Relaxed structures: P6/mmm TaB2(0001) on P4/nmm SnO(001)

5 cells of TaB2(0001) on 3 of SnO(001), with [1-100] along [110]; the film is strained by +4.5% and +0.6% in the plane and −1.6% along its normal. The learned potential PET-MAD placed the film on the substrate, for up to three pairs of terminations. DFT then relaxed up to 6 Å on each side of the interface, with the rest of the substrate held and the rest of the film rigid, and the same atoms of each slab alone.

The strained slab of P6/mmm TaB2(0001) alone (40 B and 20 Ta atoms), relaxed in r2SCAN+rVV10:
60
Lattice="3.7972 3.7972 0 -7.5945 3.7972 0 0 0 25.6" pbc="T T F"
Ta -3.783 1.895 7.259
Ta -0.745 2.654 7.259
Ta 2.293 3.414 7.259
Ta -6.061 4.173 7.258
Ta -3.023 4.933 7.259
B -0.235 0.885 8.718
B -2.014 1.386 8.718
B 1.024 2.145 8.718
B -2.514 3.163 8.718
B -4.292 3.665 8.718
B 0.524 3.922 8.718
B -1.254 4.424 8.718
B -4.792 5.441 8.718
B -1.754 6.201 8.718
B -3.533 6.702 8.718
Ta -3.783 1.895 10.369
Ta -0.745 2.654 10.369
Ta 2.293 3.414 10.368
Ta -6.061 4.173 10.369
Ta -3.023 4.933 10.368
B -0.237 0.885 11.987
B -2.011 1.386 11.988
B 1.026 2.146 11.988
B -2.516 3.163 11.987
B -4.29 3.665 11.988
B 0.522 3.922 11.987
B -1.252 4.424 11.988
B -4.794 5.441 11.987
B -1.756 6.201 11.987
B -3.53 6.702 11.988
Ta -3.783 1.895 13.618
Ta -0.745 2.654 13.618
Ta 2.293 3.414 13.618
Ta -6.061 4.173 13.618
Ta -3.023 4.933 13.618
B -0.236 0.884 15.227
B -2.012 1.386 15.227
B 1.026 2.145 15.227
B -2.515 3.162 15.227
B -4.29 3.664 15.227
B 0.523 3.922 15.227
B -1.252 4.423 15.227
B -4.793 5.441 15.227
B -1.755 6.2 15.227
B -3.531 6.702 15.227
Ta -3.782 1.891 16.835
Ta -0.745 2.65 16.835
Ta 2.293 3.41 16.835
Ta -6.061 4.169 16.835
Ta -3.023 4.929 16.835
B -0.233 0.885 18.43
B -2.014 1.382 18.428
B 1.024 2.142 18.428
B -2.511 3.163 18.43
B -4.292 3.661 18.428
B 0.527 3.922 18.43
B -1.255 4.42 18.428
B -4.789 5.441 18.43
B -1.751 6.201 18.43
B -3.533 6.699 18.428

The interface (40 B, 30 O, 30 Sn and 20 Ta atoms), relaxed in r2SCAN+rVV10:
120
Lattice="3.7972 3.7972 0 -7.5945 3.7972 0 0 0 48" pbc="T T F"
Sn -3.802 1.901 6.589
Sn -0.005 1.901 6.589
Sn -3.802 5.698 6.589
O -0.006 0.003 7.751
O -1.905 1.902 7.751
O 1.893 1.902 7.751
O -3.803 3.801 7.751
O -0.006 3.801 7.751
O -1.905 5.699 7.751
Sn -5.7 3.8 8.903
Sn -1.903 3.8 8.903
Sn 1.894 3.8 8.903
Sn -3.797 1.899 11.495
Sn 0 1.899 11.495
Sn -3.797 5.696 11.495
O 0 0 12.647
O -1.899 1.899 12.647
O 1.899 1.899 12.647
O -3.797 3.797 12.647
O 0 3.797 12.647
O -1.899 5.696 12.647
Sn -5.696 3.797 13.798
Sn -1.899 3.797 13.798
Sn 1.899 3.797 13.798
Sn -3.797 1.899 16.266
Sn 0 1.899 16.266
Sn -3.797 5.696 16.266
O 0 0 17.417
O -1.899 1.899 17.417
O 1.899 1.899 17.417
O -3.797 3.797 17.417
O 0 3.797 17.417
O -1.899 5.696 17.417
Sn -5.696 3.797 18.569
Sn -1.899 3.797 18.569
Sn 1.899 3.797 18.569
Sn -3.797 1.899 21.036
Sn 0 1.899 21.036
Sn -3.797 5.696 21.036
O 0 0 22.188
O -1.899 1.899 22.188
O 1.899 1.899 22.188
O -3.797 3.797 22.188
O 0 3.797 22.188
O -1.899 5.696 22.188
Sn -5.696 3.797 23.34
Sn -1.899 3.797 23.34
Sn 1.899 3.797 23.34
Sn -3.779 1.903 25.699
Sn -0.007 1.926 25.699
Sn -3.805 5.697 25.682
O -1.914 5.719 26.823
O -3.789 7.586 26.831
O -1.866 1.89 26.888
O 1.878 1.915 26.916
O -3.788 3.788 26.918
O -0.022 3.84 26.891
Sn -5.712 3.788 27.923
Sn -1.897 3.832 27.976
Sn 1.92 3.81 27.969
B -5.399 4.101 30.137
B 0.389 0.815 30.206
B -3.15 1.809 30.191
B -0.1 2.553 30.196
B -1.846 3.017 30.155
B 3 3.319 30.17
B 1.126 3.849 30.159
B -2.389 4.913 30.154
B -4.118 5.379 30.175
B -1.084 6.087 30.2
Ta -1.369 1.288 31.831
Ta 1.687 2.07 31.798
Ta -3.63 3.587 31.799
Ta -0.614 4.338 31.828
Ta -2.861 6.636 31.842
B 0.418 0.798 33.408
B -3.134 1.815 33.404
B -0.092 2.569 33.403
B -1.875 3.067 33.399
B 2.945 3.341 33.403
B 1.166 3.821 33.401
B -5.394 4.107 33.397
B -2.364 4.854 33.401
B -4.14 5.356 33.401
B -1.101 6.116 33.408
Ta -1.357 1.306 35.017
Ta 1.681 2.066 35.017
Ta -3.636 3.585 35.017
Ta -0.598 4.344 35.017
Ta -2.876 6.623 35.017
B 0.414 0.798 36.647
B -3.128 1.815 36.647
B -0.09 2.575 36.647
B -1.864 3.076 36.647
B 2.948 3.334 36.647
B 1.173 3.836 36.647
B -5.406 4.093 36.647
B -2.369 4.853 36.647
B -4.143 5.355 36.647
B -1.105 6.114 36.647
Ta -1.357 1.305 38.261
Ta 1.681 2.064 38.261
Ta -3.636 3.583 38.261
Ta -0.598 4.343 38.261
Ta -2.876 6.621 38.261
B 0.413 0.797 39.934
B -3.13 1.813 39.933
B -0.093 2.573 39.933
B -1.865 3.075 39.934
B 2.945 3.332 39.933
B 1.173 3.835 39.934
B -5.409 4.091 39.933
B -2.371 4.851 39.933
B -4.143 5.353 39.934
B -1.106 6.113 39.934
Ta -1.358 1.304 41.463
Ta 1.68 2.063 41.463
Ta -3.636 3.582 41.463
Ta -0.598 4.342 41.463
Ta -2.877 6.62 41.463

The strained slab of P6/mmm TaB2(0001) alone (40 B and 20 Ta atoms), relaxed in r2SCAN+rVV10:
60
Lattice="3.7972 3.7972 0 -7.5945 3.7972 0 0 0 25.6" pbc="T T F"
B 0.411 0.807 7.154
B -3.127 1.825 7.154
B -0.089 2.583 7.154
B -1.867 3.086 7.154
B 2.948 3.343 7.154
B 1.17 3.846 7.154
B -5.405 4.103 7.154
B -2.368 4.862 7.154
B -4.146 5.365 7.154
B -1.109 6.123 7.154
Ta -1.358 1.316 8.788
Ta 1.68 2.075 8.788
Ta -3.637 3.594 8.788
Ta -0.599 4.354 8.788
Ta -2.877 6.632 8.788
B 0.409 0.81 10.366
B -3.126 1.822 10.365
B -0.088 2.582 10.365
B -1.869 3.088 10.365
B 2.95 3.341 10.365
B 1.169 3.848 10.366
B -5.404 4.1 10.365
B -2.366 4.86 10.365
B -4.148 5.366 10.366
B -1.11 6.126 10.365
Ta -1.358 1.316 11.985
Ta 1.68 2.075 11.985
Ta -3.637 3.594 11.985
Ta -0.599 4.354 11.985
Ta -2.877 6.632 11.985
B 0.413 0.807 13.614
B -3.129 1.825 13.614
B -0.091 2.584 13.614
B -1.866 3.086 13.614
B 2.946 3.344 13.614
B 1.172 3.845 13.614
B -5.408 4.103 13.614
B -2.37 4.862 13.614
B -4.144 5.364 13.614
B -1.106 6.124 13.614
Ta -1.358 1.314 15.228
Ta 1.68 2.074 15.228
Ta -3.637 3.593 15.228
Ta -0.599 4.352 15.228
Ta -2.877 6.63 15.228
B 0.412 0.806 16.901
B -3.131 1.823 16.9
B -0.094 2.582 16.9
B -1.866 3.085 16.901
B 2.944 3.341 16.9
B 1.172 3.844 16.901
B -5.41 4.101 16.9
B -2.372 4.86 16.9
B -4.144 5.363 16.901
B -1.107 6.122 16.901
Ta -1.359 1.313 18.43
Ta 1.679 2.073 18.43
Ta -3.637 3.592 18.43
Ta -0.6 4.351 18.43
Ta -2.878 6.63 18.43
